Relaxed point defects in CaLaGa3O7 (Cmm2)

Each is one defect in a periodic cell, named by the atoms that it adds and removes. Nearby atoms may have rearranged, and its site needn't be the most stable one. Unless it was free, the lattice is the bulk crystal's, which may come from another functional.

Ga in place of one O atom (Ca4Ga13La4O27, charge +1), loosely relaxed in r2SCAN:
48
Lattice="-5.5583 -5.6862 5.2667 5.5583 -5.6862 5.2667 -5.5583 5.6862 5.2667" pbc="T T T"
O -0.063 0.011 1.64
Ga -0.037 -1.594 2.486
Ga 2.761 -2.829 2.761
Ga -2.784 -2.913 2.981
O -3.263 -1.389 3.844
O -3.243 1.483 3.755
O -0.052 -1.643 4.289
Ca -1.788 0.161 5.18
Ca 3.808 -5.204 5.339
La 0.054 -3.886 5.313
La -5.55 -1.774 5.349
La -5.324 1.872 5.333
O -4.009 0.134 6.24
O 1.535 -5.586 6.318
O -1.66 -5.775 6.394
O -6.933 -3.264 6.793
O -4.154 -3.231 6.811
O 1.495 -2.298 6.755
O -0.135 -0.076 6.856
O -4.149 3.322 6.872
O -6.975 3.046 6.965
O -1.18 -2.876 7.074
Ga -5.504 -4.052 7.77
Ga 0.038 -1.663 7.768
Ga -8.305 -2.808 7.927
Ga -2.813 -2.551 7.914
Ga -3.692 -0.223 8.046
Ga 1.585 -5.658 8.111
Ga -7.075 -0.02 8.114
Ga -1.756 -5.525 8.192
O -0.065 -5.605 8.95
O -5.4 -0.207 8.904
O -3.212 1.363 9.027
O -2.372 -7.079 9.096
O -2.58 -4.115 9.149
O -7.879 -1.423 9.071
O -7.753 1.355 9.205
O 0.047 -9.705 9.537
O -5.713 -3.987 9.557
O 0.118 -1.592 9.571
Ca -9.364 -0.037 10.535
Ca -3.804 -5.982 10.601
La -5.899 -1.832 10.646
Ga -2.849 -2.569 10.701
O -1.531 -5.709 11.582
O -4.074 -3.354 12.216
O -6.985 -3.306 12.155
Ga -5.582 -4.175 13.011

Ga in place of one O atom (Ca4Ga13La4O27, charge +3), loosely relaxed in r2SCAN:
48
Lattice="-5.5583 -5.6862 5.2667 5.5583 -5.6862 5.2667 -5.5583 5.6862 5.2667" pbc="T T T"
O -0.145 0.08 1.555
Ga -0.094 -1.554 2.34
Ga -2.836 -2.933 2.738
Ga 2.671 -2.82 2.691
Ga -2.881 2.79 2.77
O -2.933 1.236 3.758
O -3.197 -1.54 3.856
O -0.108 -1.681 4.148
Ca -3.761 -5.434 5.308
Ca 3.87 -4.724 5.291
La -0.204 -3.747 5.264
La -5.377 -1.767 5.332
Ca -1.726 -0.146 5.292
La -5.392 1.744 5.271
O 2.136 -6.093 6.184
O -1.553 -5.623 6.3
O -3.991 -0.001 6.403
O -7.067 3.146 6.704
O -1.598 -2.155 6.778
O -4.228 3.279 6.75
O -4.186 -3.303 6.884
O -6.977 -3.058 6.889
O 0.986 -2.958 7.312
Ga -5.63 -4.055 7.805
Ga -0.177 -1.603 7.854
Ga 1.843 -5.811 8.024
Ga -2.877 -2.698 8
Ga -1.588 -5.612 8.114
Ga -7.188 -0.101 8.061
Ga -3.913 -0.096 8.223
O 0.136 -5.716 8.783
O -2.402 -7.044 8.979
O -5.568 -0.264 9.006
O -7.79 1.384 9.033
O -2.21 -4.102 9.071
O -8.128 -1.396 9.053
O -3.408 1.48 9.098
O 0.161 -9.615 9.491
O -5.516 -4.08 9.595
O -0.699 -1.461 9.642
Ca -3.692 -5.519 10.428
Ga -2.437 -1.794 10.472
La -5.96 -1.992 10.633
O -1.424 -5.624 11.531
O -4.198 -3.157 12.032
O -5.174 -5.794 12.24
O -7.066 -3.503 12.179
Ga -5.501 -4.149 12.961

Ga in place of one O atom (Ca4Ga13La4O27, charge -1), loosely relaxed in r2SCAN:
48
Lattice="-5.5583 -5.6862 5.2667 5.5583 -5.6862 5.2667 -5.5583 5.6862 5.2667" pbc="T T T"
O -0.34 0.074 1.618
Ga 0.003 -1.455 2.547
Ga -2.783 -2.859 2.821
O 1.993 -4.046 3.752
O -3.269 -1.333 3.766
O -3.237 1.509 3.807
O -0.002 -1.465 4.355
La -0.079 -3.876 5.157
Ca -1.754 0.229 5.218
Ca -3.86 -5.7 5.301
La -5.466 -1.746 5.354
Ca 3.515 -4.649 5.476
La -5.399 1.897 5.519
O -1.51 -5.93 6.264
O 1.401 -5.44 6.35
O -3.977 0.144 6.344
O -4.134 -3.249 6.653
O 1.531 -2.408 6.716
O -4.064 3.639 6.817
O -6.826 -3.018 6.94
O 0.018 -0.094 6.86
O -1.225 -2.951 6.959
O -6.667 2.841 7.316
Ga 0.027 -1.761 7.633
Ga -5.396 -4.075 7.767
Ga -2.798 -8.504 7.912
Ga -2.82 -3.038 7.999
Ga -8.296 -2.766 8.015
Ga -1.721 -5.795 8.056
Ga 1.524 -5.566 8.137
Ga -7.133 -0.012 8.141
Ga -3.576 -0.161 8.186
O -3.258 -4.908 8.49
O -5.427 -0.293 8.874
O -0.142 -5.42 8.979
O -2.043 -7.327 9.117
O -8.043 -1.329 9.085
O -7.924 1.368 9.171
O -5.788 -3.92 9.523
O -0.032 -1.731 9.451
O -0.08 -9.726 9.577
Ga -2.201 -1.659 9.888
Ca -3.712 -6.029 10.54
La -5.604 -1.909 10.674
O -1.539 -5.65 11.588
O -7.041 -3.464 12.075
O -4.236 -3.192 12.285
Ga -5.61 -4.2 13.052

Ga in place of one O atom (Ca4Ga13La4O27, charge +2, atomic moments summing to 0.8 μB), loosely relaxed in r2SCAN:
48
Lattice="-5.5583 -5.6862 5.2667 5.5583 -5.6862 5.2667 -5.5583 5.6862 5.2667" pbc="T T T"
O -0.121 0.074 1.566
Ga -0.047 -1.546 2.377
Ga 2.703 -2.821 2.68
Ga -2.815 -2.919 2.821
Ga -2.863 2.796 2.78
O -2.933 1.258 3.792
O -3.226 -1.515 3.895
O -0.054 -1.658 4.184
Ca -3.736 -5.441 5.329
Ca 3.861 -4.866 5.266
La -0.118 -3.776 5.265
La -5.455 -1.766 5.315
Ca -1.729 -0.146 5.295
La -5.393 1.797 5.267
O 2.032 -6.042 6.25
O -1.506 -5.652 6.28
O -4.08 0.083 6.302
O -1.558 -2.226 6.699
O -4.186 3.328 6.743
O -4.2 -3.294 6.817
O -7.026 3.152 6.814
O -7.003 -3.102 6.858
O 1.002 -2.958 7.326
Ga -5.615 -4.039 7.775
Ga -0.206 -1.632 7.846
Ga -2.91 -2.593 7.941
Ga 1.807 -5.77 8.07
Ga -1.605 -5.587 8.091
Ga -3.853 -0.168 8.135
Ga -7.175 -0.077 8.076
O 0.101 -5.681 8.818
O -2.382 -7.039 8.976
O -2.278 -4.09 8.976
O -8.114 -1.384 9.045
O -5.536 -0.251 8.966
O -3.386 1.457 9.043
O -7.769 1.388 9.094
O 0.134 -9.648 9.509
O -5.519 -4.062 9.571
O -0.718 -1.502 9.635
Ca -3.704 -5.498 10.421
La -5.852 -1.966 10.641
Ga -2.545 -1.948 10.566
O -1.486 -5.611 11.537
O -4.16 -3.21 12.108
O -5.24 -5.805 12.222
O -7.024 -3.458 12.162
Ga -5.51 -4.167 12.982

Ga in place of one Ca atom (Ca3Ga13La4O28, charge +1), loosely relaxed in r2SCAN:
48
Lattice="-5.5583 -5.6862 5.2667 5.5583 -5.6862 5.2667 -5.5583 5.6862 5.2667" pbc="T T T"
Ga 0.103 -1.541 2.441
Ga 2.763 -2.893 2.792
Ga -2.798 -2.796 2.777
Ga -2.789 2.789 2.779
O -3.291 -1.443 3.908
O -3.291 1.435 3.905
O -0.054 -1.526 4.243
Ca -1.783 -0.001 5.215
Ca 3.666 -5.682 5.342
La 0.039 -3.814 5.398
La -5.598 -1.828 5.394
La -5.593 1.823 5.395
O -1.339 -5.68 6.322
O -4.108 -0.003 6.349
O 1.542 -5.685 6.4
O -4.938 -5.688 6.692
O -0.005 0.002 6.843
O -7.005 -3.478 6.895
O 1.409 -2.479 6.879
O -7.007 3.467 6.9
O -4.296 -2.895 7.016
O -1.351 -2.501 6.968
O -4.301 2.89 7.017
Ga -5.453 -4.148 7.706
Ga 0.042 -1.577 7.746
Ga -1.699 -5.683 8.087
Ga -2.793 -2.787 8.062
Ga 1.579 -5.69 8.208
Ga -7.303 -0.003 8.192
Ga -3.962 0.003 8.156
O -0.077 -5.69 9.03
O -5.637 0.01 8.994
O -2.451 -7.086 9.054
O -2.442 -4.278 9.06
O -8.214 -1.337 9.118
O -8.247 1.315 9.11
O -3.19 -1.373 9.166
O -3.186 1.378 9.164
O -5.611 -4.158 9.508
O 0.108 -9.955 9.581
O 0.123 -1.407 9.581
Ga -9.736 0.008 10.044
Ca -3.833 -5.682 10.452
La -5.53 -1.863 10.661
O -1.566 -5.687 11.653
O -4.16 -3.199 12.143
O -6.917 -3.181 12.227
Ga -5.525 -4.103 13.012

Ga in place of one Ca atom (Ca3Ga13La4O28, charge -1), loosely relaxed in r2SCAN:
48
Lattice="-5.5583 -5.6862 5.2667 5.5583 -5.6862 5.2667 -5.5583 5.6862 5.2667" pbc="T T T"
Ga 0.015 -1.534 2.5
Ga -2.765 -2.748 2.662
Ga -2.762 2.749 2.66
Ga 2.742 -2.865 2.795
O -3.403 -1.461 3.825
O -3.402 1.462 3.822
O -0.118 -1.487 4.305
Ca -1.864 0.002 5.149
La -0.007 -3.822 5.323
Ca 3.706 -5.686 5.364
La -5.659 -1.84 5.421
La -5.665 1.84 5.418
O -4.017 -0.001 6.331
O -1.285 -5.683 6.358
O 1.533 -5.686 6.373
O -5.047 -5.688 6.834
O -7.064 -3.671 6.783
O -7.066 3.67 6.784
O 1.463 -2.23 6.864
O -0.328 0.002 6.924
O -1.327 -2.662 7.002
O -4.386 -2.867 7.103
O -4.393 2.86 7.107
Ga -5.54 -4.154 7.765
Ga -0.027 -1.588 7.785
Ga -1.76 -5.686 8.09
Ga -2.813 -2.821 8.063
Ga -3.873 0 8.143
Ga 1.461 -5.686 8.165
Ga -7.218 0.002 8.267
O -7.405 -1.721 8.914
O -7.41 1.723 8.918
O -5.482 0.003 9.028
O -2.556 -7.057 9.076
O -0.151 -5.688 9.073
O -2.549 -4.313 9.08
O -3.1 -1.378 9.141
O -3.096 1.377 9.139
O -0.029 -9.785 9.607
O -5.673 -4.196 9.571
O -0.03 -1.586 9.608
Ga -9.764 -0.001 10.155
Ca -3.895 -5.685 10.575
La -5.564 -1.861 10.587
O -1.558 -5.684 11.681
O -4.097 -3.453 12.132
O -6.888 -3.02 12.266
Ga -5.588 -4.093 13.051

Ga in place of one Ca atom (Ca3Ga13La4O28, charge -2, atomic moments summing to 0.6 μB), loosely relaxed in r2SCAN:
48
Lattice="-5.5583 -5.6862 5.2667 5.5583 -5.6862 5.2667 -5.5583 5.6862 5.2667" pbc="T T T"
Ga -0.025 -1.542 2.515
Ga -2.765 -2.739 2.657
Ga -2.762 2.74 2.653
Ga 2.743 -2.873 2.803
O -1.79 -3.883 3.66
O -3.374 -1.442 3.825
O -3.375 1.446 3.822
O -0.099 -1.491 4.32
Ca -1.85 0.003 5.145
La -0.02 -3.831 5.298
Ca 3.75 -5.686 5.356
La -5.66 1.828 5.448
La -5.651 -1.827 5.451
O -4.006 -0.003 6.347
O -1.254 -5.682 6.399
O 1.555 -5.685 6.359
O -7.061 -3.63 6.743
O -7.065 3.63 6.744
O -5.187 -5.688 6.849
O 1.438 -2.319 6.84
O -0.299 0.001 6.892
O -1.341 -2.624 6.999
O -4.374 -2.895 7.112
O -4.386 2.883 7.119
Ga -5.579 -4.146 7.78
Ga 0.004 -1.58 7.768
Ga -1.752 -5.686 8.119
Ga -2.81 -2.813 8.073
Ga 1.481 -5.685 8.151
Ga -3.948 0.001 8.167
Ga -7.478 0.001 8.273
O -7.341 -1.804 8.921
O -5.575 0.003 9.002
O -2.525 -7.072 9.094
O -0.128 -5.689 9.069
O -2.514 -4.296 9.102
O -3.127 -1.37 9.148
O -3.121 1.369 9.146
O -0.002 -9.791 9.585
O -5.651 -4.192 9.586
O -0.004 -1.579 9.586
Ga -9.693 0.001 10.171
Ca -3.864 -5.686 10.604
La -5.577 -1.852 10.564
O -1.492 -5.684 11.647
O -4.124 -3.362 12.11
O -6.905 -3.06 12.261
Ga -5.56 -4.102 13.034

Ga in place of one La atom (Ca4Ga13La3O28, charge -2), loosely relaxed in r2SCAN:
48
Lattice="-5.5583 -5.6862 5.2667 5.5583 -5.6862 5.2667 -5.5583 5.6862 5.2667" pbc="T T T"
O -0.001 -0.082 1.687
Ga 0 -1.687 2.541
Ga -2.736 -2.853 2.781
Ga 2.735 -2.853 2.778
O -2.864 -1.278 3.683
O -3.117 1.431 3.806
O -2.388 -4.247 3.938
O 2.386 -4.246 3.937
O 0 -1.715 4.344
Ca -1.77 0.016 5.254
La 0 -3.838 5.419
Ga -5.567 -2.515 5.352
La -5.559 1.649 5.419
O -1.548 -5.745 6.309
O 1.551 -5.746 6.309
O -3.761 0.279 6.43
O -6.937 -3.363 6.839
O -4.18 -3.366 6.84
O -1.39 -2.458 6.896
O 1.392 -2.45 6.892
O -0.003 0 6.917
O -6.926 3.16 6.862
O -4.191 3.162 6.859
Ga -5.559 -4.154 7.804
Ga -0.001 -1.61 7.81
Ga -8.297 -2.855 7.968
Ga -2.82 -2.858 7.969
Ga -1.679 -5.686 8.138
Ga 1.68 -5.685 8.138
Ga -7.24 0.038 8.187
Ga -3.876 0.037 8.187
O 0.001 -5.397 8.765
O -2.696 -6.964 8.947
O -5.558 0.033 8.972
O -2.441 -4.257 9.077
O -3.233 -1.451 9.088
O -7.885 -1.448 9.087
O -5.56 -4.083 9.612
O -0.002 -1.721 9.605
O -0.003 -10.132 9.658
Ca -3.79 -5.672 10.521
Ca -1.751 -0.15 10.579
Ca -9.367 -0.147 10.579
La -5.559 -1.863 10.694
O -1.795 -5.41 11.695
O -6.899 -3.16 12.284
O -4.218 -3.162 12.286
Ga -5.559 -4.114 13.15

Ga in place of one La atom (Ca4Ga13La3O28, charge -1, atomic moments summing to 0.7 μB), loosely relaxed in r2SCAN:
48
Lattice="-5.5583 -5.6862 5.2667 5.5583 -5.6862 5.2667 -5.5583 5.6862 5.2667" pbc="T T T"
O 0 -0.049 1.659
Ga 0.001 -1.663 2.523
Ga -2.733 -2.86 2.774
Ga 2.733 -2.86 2.773
O -2.927 -1.332 3.741
O -3.112 1.412 3.754
O -0.001 -1.689 4.327
Ca -1.782 -0.005 5.259
La -0.002 -3.828 5.404
La -5.556 1.661 5.418
Ga -5.558 -2.652 5.487
O -1.541 -5.725 6.326
O 1.541 -5.725 6.327
O -3.809 0.252 6.408
O -6.887 -3.283 6.829
O -4.232 -3.282 6.832
O -4.181 3.194 6.85
O -1.392 -2.434 6.883
O 1.393 -2.426 6.878
O -6.933 3.191 6.852
Ga -5.56 -4.166 7.84
Ga -0.001 -1.591 7.8
Ga -8.307 -2.847 7.952
Ga -2.812 -2.85 7.955
Ga -1.657 -5.73 8.154
Ga 1.657 -5.729 8.154
Ga -7.232 0.03 8.171
Ga -3.884 0.028 8.174
O 0 -5.612 8.905
O -2.632 -7.019 9.007
O -2.45 -4.278 9.023
O -5.559 0.057 8.97
O -7.863 -1.463 9.079
O -3.255 -1.466 9.083
O -7.975 1.412 9.181
O -3.143 1.413 9.181
O -5.561 -4.097 9.628
O -0.002 -1.645 9.598
O -0.001 -9.924 9.671
Ca -3.778 -5.694 10.527
Ca -9.325 -0.198 10.571
Ca -1.792 -0.198 10.573
La -5.559 -1.84 10.675
O -1.745 -5.434 11.672
O -5.562 -5.654 12.212
O -6.908 -3.134 12.258
O -4.209 -3.136 12.26
Ga -5.559 -4.06 13.112
